Relaxed crystal structures

Ag4As2O5 (Pnna), relaxed in HSE06:
{"group": "Pnna", "cell": {"a": 13.864, "b": 5.866, "c": 9.474}, "sites": [["Ag", "4c", 0.25, 0, 0.0338], ["Ag", "4d", 0.7405, 0.25, 0.25], ["Ag", "8e", 0.0721, 0.5269, 0.6726], ["As", "8e", 0.1275, 0.5183, 0.0326], ["O", "4c", 0.25, 0, 0.5605], ["O", "8e", 0.0658, 0.0808, 0.6123], ["O", "8e", 0.1189, 0.6831, 0.477]]}

Ag4Sb2O5 (Pnna), relaxed in HSE06:
{"group": "Pnna", "cell": {"a": 13.511, "b": 6.063, "c": 9.323}, "sites": [["Ag", "4c", 0.25, 0, 0.0449], ["Ag", "4d", 0.7448, 0.25, 0.25], ["Ag", "8e", 0.0654, 0.5203, 0.6612], ["Sb", "8e", 0.1156, 0.5198, 0.0553], ["O", "4c", 0.25, 0, 0.5786], ["O", "8e", 0.041, 0.0586, 0.6182], ["O", "8e", 0.1134, 0.6597, 0.46]]}

Bi2Au4O5 (Pnna), relaxed in HSE06:
{"group": "Pnna", "cell": {"a": 14.516, "b": 6.39, "c": 8.236}, "sites": [["Au", "4c", 0.25, 0, 0.0813], ["Au", "4d", 0.7436, 0.25, 0.25], ["Au", "8e", 0.0784, 0.5436, 0.6356], ["Bi", "8e", 0.1132, 0.5073, 0.0777], ["O", "4c", 0.25, 0, 0.5879], ["O", "8e", 0.0361, 0.0374, 0.6395], ["O", "8e", 0.1274, 0.6575, 0.4177]]}

Au4Sb2O5 (Pnna), relaxed in HSE06:
{"group": "Pnna", "cell": {"a": 13.7, "b": 6.391, "c": 8.578}, "sites": [["Au", "4c", 0.25, 0, 0.0677], ["Au", "4d", 0.7392, 0.25, 0.25], ["Au", "8e", 0.0755, 0.5508, 0.6508], ["Sb", "8e", 0.1153, 0.5117, 0.0645], ["O", "4c", 0.25, 0, 0.5882], ["O", "8e", 0.0372, 0.0416, 0.6285], ["O", "8e", 0.1238, 0.6765, 0.4409]]}

Bi2Au4O5 (Pnna), relaxed in B3LYP:
{"group": "Pnna", "cell": {"a": 14.749, "b": 6.644, "c": 8.437}, "sites": [["Au", "4c", 0.25, 0, 0.0799], ["Au", "4d", 0.7426, 0.25, 0.25], ["Au", "8e", 0.0771, 0.5444, 0.6374], ["Bi", "8e", 0.1138, 0.5203, 0.0706], ["O", "4c", 0.25, 0, 0.595], ["O", "8e", 0.0349, 0.0289, 0.6393], ["O", "8e", 0.128, 0.6542, 0.4231]]}
